Crystal record: RbAlAsH (P63mc)

RbAlAsH was built from RbAlPH (P63mc; itself a constructed crystal) by replacing P by As.

How was it computed?
The geometry is from HSE06 (VASP, 520 eV cutoff) under symmetry constraints. Single-point runs followed with RPA@r2SCAN (VASP). Values from r2SCAN (VASP) follow a separate relaxation.

Computing times, on virtual CPUs of a shared AMD EPYC server
Method | k-points | One run
HSE06 (VASP) | 3×3×1 | 1.7 min on 1 CPU
r2SCAN (VASP) | 7×7×2 | 2.3 min on 1 CPU
HLE17 (VASP) | 7×7×2 | 16 min on 1 CPU
revTPSS (VASP) | 7×7×2 | 4.6 min on 1 CPU
HSEsol (VASP) | 5×5×2 | 3.5 min on 16 CPUs
RPA@r2SCAN (VASP) | n/a | 43 min on 16 CPUs
HSE06+BSE (VASP) | 8×8×2 | 20 min on 16 CPUs
One run is the wall time to compute the 8-atom cell from scratch, at fixed geometry with those k-points, plus any analysis of its bands, orbitals and charges, which differs between methods. Semilocal runs correct the energies, forces and stresses of HSE06 (VASP) and HSEsol (VASP) for a coarse k-mesh, and a single run's time leaves them out. The time of a method with +BSE in its name includes its semilocal bands and screening, but not the run whose gap it borrows. The RPA's time for a cell covers about twenty starts of its program, on the primitive cell and several k-meshes, which count as one run.

The RPA's numerical error is about 5 meV per atom in a crystal with a clear gap and 15 in one without, or at times three times that, so it doesn't resolve smaller differences. The HSE06 k-mesh is coarse, which can put its gap about 0.1 eV off.

Where are the atoms?
The crystal is hexagonal (P63mc). Its primitive cell in extended XYZ format, in Å:
8
Lattice="4.096 0 0 -2.048 3.5472 0 0 0 12.838" pbc="T T T"
H 0 0 1.414
H 0 0 7.833
Al 0 0 3.07
Al 0 0 9.489
As 0 2.365 3.849
As 2.048 1.182 10.268
Rb 0 2.365 0.026
Rb 2.048 1.182 6.445

Rb has 3 H at 2.74 Å; Al has 3 As at 2.49 and 1 H at 1.66 Å.

What does the calculation predict?
Property | Method and value
Band gap (eV) | HSE06 gives 2.80, r2SCAN gives 2.37
Formation energy (eV/atom) | HSE06 gives −0.541, r2SCAN gives −0.587, RPA@r2SCAN gives −0.608
Volume per atom (Å³) | HSE06 gives 23.32, r2SCAN gives 23.26
Bulk modulus (GPa) | HSE06 gives 36, r2SCAN gives 38
Harmonic-mean electron mass (m_e) | r2SCAN gives 0.410
Harmonic-mean hole mass (m_e) | r2SCAN gives 0.39

In HSE06 the gap is indirect; the valence edge is mainly As p. HLE17 in the program VASP disagrees on the harmonic-mean electron mass, giving 0.195 m_e. Excitons were added by the Bethe-Salpeter equation (HSE06+BSE, in VASP), on r2SCAN bands moved rigidly to the gap of HSE06. The equation's k-mesh and limited bands can put its refractive index 5% off, or 10% near the absorption edge. HSE06's gap is often 1 to 3 eV too narrow in a wide-gap crystal, and about 1 eV in a thin film, which puts the excitons too low by as much, and an index up to 15% too high. In HSE06+BSE, the mean refractive index at 589 nm is 2.88.

What is known of its stability?
At 0 K, PBEsol in the program VASP finds no imaginary vibration at the zone centre.